Relaxed surfaces of C4Si3B22 (Cm)

Miller indices refer to the conventional cell with roughly a = 10.2 Å, b = 5.8 Å, c = 10.5 Å, beta = 129.9°. A slab's termination, or an adsorbate's site, needn't be the most stable one. Unless it was free, the lattice is the bulk crystal's, which may come from another functional.

A (001) slab (44 B, 8 C and 6 Si atoms), relaxed in r2SCAN with the first 25 atoms held:
58
Lattice="5.7948 0 0 2.8974 5.0981 0 0 0 29.0948" pbc="T T F"
B 5.795 1.01 12.08
B 3.82 4.566 12.152
B 7.77 4.566 12.152
Si 2.897 1.837 12.441
B 1.425 0.809 13.148
B 4.37 0.809 13.148
C 2.897 3.581 13.207
B 4.352 4.337 13.849
B 7.237 4.337 13.849
Si 5.795 1.894 13.863
C 5.795 3.65 14.184
B 2.897 4.016 14.91
B 0.951 0.516 14.971
B 4.843 0.516 14.971
B 5.795 3.596 15.641
B 2.897 2.756 16.152
B 1.958 1.157 16.251
B 3.836 1.157 16.251
C 5.795 3.432 17.053
B 2.897 0.025 17.336
B 4.412 2.547 17.279
B 7.178 2.547 17.279
B 1.409 0.914 17.988
B 4.386 0.914 17.988
Si 2.897 3.658 18
B 1.847 1.955 7.158
B 2.614 0.582 7.254
B 3.471 2.024 7.364
B 0.91 0.694 7.719
B 5.742 4.285 8.1
B 4.736 2.761 8.228
B 6.625 2.792 8.201
C 0.056 0.011 8.8
B 7.352 4.21 9.11
B 5.759 1.643 9.305
B 4.246 4.172 9.255
Si 2.914 0.18 9.925
B 1.476 2.58 9.943
B 4.269 2.541 9.97
C 2.867 1.896 10.477
B 5.793 2.308 10.942
B 4.85 3.859 10.98
B 6.756 3.878 10.959
C 5.795 0.272 18.525
B 2.898 0.663 18.992
B 1.963 2.215 19.026
B 3.832 2.215 19.026
B 5.795 4.494 20.134
B 4.899 2.913 20.187
B 6.691 2.913 20.187
Si 5.795 0.227 20.497
B 4.374 4.193 21.233
B 7.216 4.192 21.233
C 5.795 1.913 21.281
B 1.507 2.552 21.806
B 4.289 2.552 21.806
Si 2.898 0.129 22.122
C 2.898 1.933 22.172

A (010) slab (88 B, 16 C and 12 Si atoms), relaxed in r2SCAN:
116
Lattice="8.7611 0 0 -4.0227 9.369 0 0 0 26.3292" pbc="T T F"
B 0.845 4.774 7.284
B 6.641 3.918 7.356
B 2.06 3.761 7.499
B -2.237 5.498 7.505
B 2.312 5.355 7.726
B -0.681 4.942 7.822
B 3.559 4.142 7.883
B 5.172 4.481 8.081
B 1.392 2.426 8.462
Si -0.886 3.041 8.586
Si 1.406 8.079 8.607
C 2.624 6.572 8.698
C 2.837 2.888 8.802
B 5.907 3.057 8.791
B -1.29 6.347 8.801
C 0.221 1.731 8.884
C 5.731 5.891 8.894
B 3.59 1.43 9.028
B 5.309 1.461 8.986
B -0.547 7.944 8.986
Si 4.346 7.113 9.058
B -0.481 4.808 9.713
B 3.035 0.056 9.903
B 5.964 0.126 9.882
B 5.333 4.545 9.851
B 0.106 0.929 10.22
B 2.507 3.829 10.197
B 6.853 3.765 10.161
B 2.479 5.658 10.22
B 4.787 8.575 10.224
B -1.995 5.484 10.29
B 0.497 8.53 10.433
B 4.523 0.864 10.473
B 0.982 4.721 10.72
B 1.6 0.145 10.8
B 3.955 4.814 10.802
B 3.341 9.363 10.799
C 7.938 1.294 11.728
B 0.898 1.567 11.725
Si 6.57 2.598 11.699
Si 3.583 3.1 11.734
B 1.535 3.206 11.697
B 1.552 6.183 11.706
C -1.943 6.276 11.705
B 3.324 6.258 11.699
B -0.612 6.883 11.697
Si -2.892 7.799 11.697
B 3.879 7.892 11.691
C 4.782 1.776 11.771
C 0.626 7.583 11.765
B 0.998 4.709 12.632
B 3.323 9.341 12.633
B 1.575 0.12 12.687
B 3.963 4.837 12.663
B 0.472 8.53 13.113
B 4.769 8.493 13.136
B 0.043 0.847 13.174
B 4.515 0.947 13.152
B 2.483 3.845 13.216
B 6.78 3.809 13.193
B -1.969 5.531 13.156
B 2.504 5.631 13.177
B -0.436 4.805 13.642
B 3.01 0.025 13.697
B 5.974 0.152 13.667
B 5.334 4.657 13.696
B 3.564 1.499 14.623
C 0.068 1.592 14.624
B 5.335 1.574 14.63
B 1.4 2.198 14.632
C 2.637 2.898 14.565
Si -0.88 3.115 14.632
B 5.89 3.208 14.638
C 5.926 5.979 14.602
B -1.113 6.251 14.604
C 2.77 6.461 14.558
Si 4.558 7.283 14.631
Si 1.572 7.784 14.595
B -0.476 7.891 14.633
B 5.966 0.129 15.527
B 5.353 4.678 15.53
B -0.412 4.83 15.529
B 2.993 0.037 15.609
B 2.509 3.845 15.896
B 2.511 5.549 15.856
B 0.017 0.8 16.039
B 4.491 0.973 16.109
B 6.799 3.891 16.105
B -1.905 5.614 16.109
B 0.496 8.513 16.133
B 4.842 8.45 16.168
B 1.023 4.741 16.426
B 3.953 4.811 16.447
B 3.322 9.23 16.479
B 1.53 0.123 16.617
Si 6.357 2.429 17.271
B 1.464 3.259 17.343
B 1.579 6.115 17.301
B 3.297 6.146 17.343
C 7.742 1.206 17.436
C -1.79 6.416 17.446
B 0.721 1.662 17.529
C 0.825 7.573 17.527
B 3.896 7.742 17.538
C 4.635 1.887 17.632
Si 3.417 3.394 17.722
Si -2.897 7.725 17.743
B -0.619 7.11 17.867
B 3.16 9.166 18.248
B 1.547 8.826 18.447
B 1.331 0.258 18.507
B 4.323 0.67 18.603
B -0.226 0.814 18.825
B 0.049 8.445 18.83
B 2.857 0.089 19.046
B 4.63 8.603 18.973

A (11-1) slab (66 B, 12 C and 9 Si atoms), relaxed in r2SCAN with the first 29 atoms held:
87
Lattice="5.8639 0 0 -2.8588 8.2296 0 0 0 27.124" pbc="T T F"
B 2.979 2.694 11.833
B 3.099 5.769 11.788
B 1.62 1.556 11.877
Si 4.647 1.58 11.92
B 1.02 7.975 11.863
B -0.777 8.053 11.886
C 0.12 4.858 12.001
B 0.263 3.494 12.373
C 0.31 2.074 12.702
B 3.039 4.194 12.733
B -1.333 5.238 12.703
B -1.899 7.017 12.669
B 2.144 6.991 12.724
B 3 1.026 12.756
B 1.59 5.309 12.759
B 0.195 2.076 14.331
B 3.965 4.43 14.325
B 2.111 4.532 14.331
B 1.628 6.306 14.32
B 3.034 7.357 14.271
Si -1.115 6.33 14.378
Si 3.166 0.706 14.651
B 1.056 3.396 15.143
C 0.375 7.024 15.096
B 0.13 0.536 15.246
B -0.804 3.345 15.192
B 1.545 1.557 15.26
C 4.683 1.634 15.336
B 3.035 5.784 15.278
Si 1.639 0.531 6.43
B -1.921 6.964 7.043
B 0.056 1.646 7.182
B 0.104 4.684 7.245
B 2.254 6.992 7.238
B 3.12 2.387 7.279
C 3.064 3.782 7.307
B 4.505 0.59 7.375
B 0.12 0.077 7.7
C 3.068 0.98 7.728
B 1.003 6.001 7.731
B 1.628 4.154 7.798
B -0.825 5.987 7.84
B 0.078 3.129 7.921
B -1.435 4.272 7.922
B 3.001 1.033 9.353
B -1.35 5.276 9.442
B 0.057 6.328 9.375
B 0.974 3.397 9.48
B -0.875 3.506 9.483
Si 1.781 5.289 9.46
Si -2.697 7.874 9.698
B 3.909 2.35 10.212
C 3.256 5.988 10.18
B 4.398 0.522 10.3
B 2.063 2.303 10.278
B 0.135 7.738 10.317
C 1.678 0.589 10.388
B 0.053 4.759 10.372
B 4.592 2.597 16.705
B 0.089 3.763 16.723
B 0.287 6.81 16.717
B 5.089 0.87 16.844
B 1.007 0.782 16.858
Si 1.685 2.614 16.896
C 3.185 5.928 16.909
B 3.237 4.541 17.198
C 3.286 3.116 17.39
B 0.232 5.238 17.613
B 1.749 6.276 17.625
B 1.16 8.021 17.61
B -1.233 6.356 17.657
B -0.661 8.025 17.655
B -0.044 2.178 17.838
B 3.307 3.025 18.968
B 3.157 0.071 19.2
B 1.257 5.37 19.24
B -0.697 5.504 19.201
B -1.179 7.317 19.23
Si 2.065 7.339 19.354
B 4.811 2.59 19.517
B 4.18 4.259 19.745
B 3.32 1.593 19.864
B 2.368 4.151 19.922
B 0.271 6.685 19.862
Si 0.534 1.623 19.971
C -2.339 8.055 19.986
C 2.139 2.583 20.103

A (11-1) slab (66 B, 12 C and 9 Si atoms), relaxed in r2SCAN with the first 29 atoms held:
87
Lattice="5.8639 0 0 -2.8588 8.2296 0 0 0 27.124" pbc="T T F"
B 2.979 2.694 11.833
B 3.099 5.769 11.788
B 1.62 1.556 11.877
Si 4.647 1.58 11.92
B 1.02 7.975 11.863
B -0.777 8.053 11.886
C 0.12 4.858 12.001
B 0.263 3.494 12.373
C 0.31 2.074 12.702
B 3.039 4.194 12.733
B -1.333 5.238 12.703
B -1.899 7.017 12.669
B 2.144 6.991 12.724
B 3 1.026 12.756
B 1.59 5.309 12.759
B 0.195 2.076 14.331
B 3.965 4.43 14.325
B 2.111 4.532 14.331
B 1.628 6.306 14.32
B 3.034 7.357 14.271
Si -1.115 6.33 14.378
Si 3.166 0.706 14.651
B 1.056 3.396 15.143
C 0.375 7.024 15.096
B 0.13 0.536 15.246
B -0.804 3.345 15.192
B 1.545 1.557 15.26
C 4.683 1.634 15.336
B 3.035 5.784 15.278
Si 1.482 0.735 6.499
B -0.33 1.747 7.08
B 3.64 2.256 7.095
B 0.073 4.698 7.239
B -1.986 7.139 7.224
B 2.115 7.105 7.228
B 4.284 0.602 7.253
C 3.123 3.653 7.302
B 5.79 0.207 7.711
B 0.987 5.996 7.694
C 2.904 1.045 7.776
B 1.643 4.073 7.776
B 0.035 3.157 7.929
B -0.878 6.02 7.867
B -1.451 4.304 7.952
B 2.953 1.06 9.358
Si 1.782 5.274 9.426
B 0.056 6.328 9.378
B 0.973 3.384 9.464
B -0.886 3.52 9.493
B -1.356 5.286 9.457
Si -2.687 7.859 9.697
B 3.899 2.357 10.214
C 3.244 5.986 10.18
B 4.394 0.537 10.277
B 2.049 2.309 10.294
B 0.14 7.746 10.312
C 1.674 0.586 10.397
B 0.062 4.767 10.372
B 4.591 2.597 16.706
B 0.089 3.764 16.723
B 0.285 6.81 16.717
B 5.089 0.871 16.844
B 1.008 0.782 16.856
Si 1.686 2.615 16.897
C 3.186 5.925 16.906
B 3.239 4.542 17.221
C 3.286 3.113 17.39
B 0.23 5.239 17.611
B 1.749 6.274 17.626
B 1.16 8.023 17.609
B -1.231 6.357 17.654
B -0.662 8.024 17.652
B -0.043 2.179 17.839
B 3.309 3.03 18.969
B 3.156 0.072 19.197
B 1.256 5.371 19.24
B -0.699 5.504 19.198
B -1.179 7.32 19.226
Si 2.065 7.341 19.352
B 4.811 2.597 19.525
B 4.173 4.267 19.755
B 3.324 1.596 19.865
B 2.378 4.157 19.932
B 0.27 6.686 19.858
Si 0.535 1.63 19.971
C -2.338 8.061 19.981
C 2.142 2.584 20.099

A (111) slab (66 B, 12 C and 9 Si atoms), relaxed in r2SCAN with the first 29 atoms held:
87
Lattice="5.8639 0 0 2.8678 11.6118 0 0 0 23.534" pbc="T T F"
B 2.901 3.888 10.353
B 5.759 7.886 10.358
C 5.847 4.861 10.529
C 3.101 7.009 10.511
B 0.919 1.421 10.95
B 4.923 1.353 10.932
B 4.394 4.467 11.223
B 2.962 5.523 11.19
B 2.867 10.176 11.169
Si 4.515 11.178 11.197
B 7.351 11.202 11.154
B 1.453 4.456 11.313
B 3.828 2.662 11.395
B 1.974 2.712 11.485
Si 3.033 8.398 11.899
C 6.041 10.776 12.03
B 5.843 0.229 12.097
B 5.861 7.803 12.069
B 2.007 5.375 12.722
B 3.827 5.436 12.715
B 7.276 8.331 12.944
B 5.926 9.394 12.893
B 2.898 2.569 13.048
Si 4.612 3.622 13.036
B 1.491 3.658 12.985
C 4.55 8.307 13.048
B 3.126 0.193 13.061
B 6.747 6.626 13.102
B 4.95 6.648 13.181
B 5.769 7.436 7.2
Si 4.459 3.287 7.266
C 2.778 8.721 7.287
B 8.141 10.208 7.434
B 2.884 2.217 7.515
C 6.524 10.397 7.542
B 7.321 7.967 7.605
B 3.764 5.076 7.656
B 5.759 9.079 7.661
B 2.097 5.053 7.769
B 4.2 8.162 7.799
B 1.529 3.047 7.915
B 6.722 6.214 7.922
B 4.791 6.335 8.052
Si 3.099 0.45 8.356
C 5.937 2.776 8.462
B 2.909 3.772 8.613
B 2.902 11.321 8.58
B 6.638 9.123 9.217
B 5.898 1.393 9.326
B 4.825 8.979 9.26
B 1.432 0.325 9.392
B 5.834 3.859 9.45
B 4.35 7.291 9.539
Si 7.51 7.284 9.502
C 4.572 0.349 9.567
B 5.761 6.199 9.604
B 3.774 10.245 9.662
B 7.822 10.295 9.734
B 0.089 0.304 13.827
B 2.914 4.24 13.828
C 3.029 1.251 14.004
C 6.11 3.386 13.995
B 4.927 9.383 14.382
B 6.818 9.425 14.389
B 1.603 0.834 14.739
B 6.026 1.911 14.703
B 5.815 6.567 14.725
Si 7.549 7.533 14.736
B 4.442 7.63 14.695
B 4.484 0.859 14.773
B 3.897 10.708 14.888
B 7.847 10.743 14.902
B 5.861 8.265 15.346
B 3.072 4.257 15.505
Si 6.021 4.71 15.452
C 3.165 7.375 15.767
B 5.055 1.728 16.249
B 1.113 1.816 16.24
B 4.458 0.028 16.339
B 3.028 8.796 16.347
B 4.437 3.229 16.447
B 2.902 10.425 16.437
B 1.745 3.319 16.531
C 1.793 4.781 16.455
B 3.024 5.803 16.465
B 4.31 4.798 16.551
Si 4.856 11.599 16.611
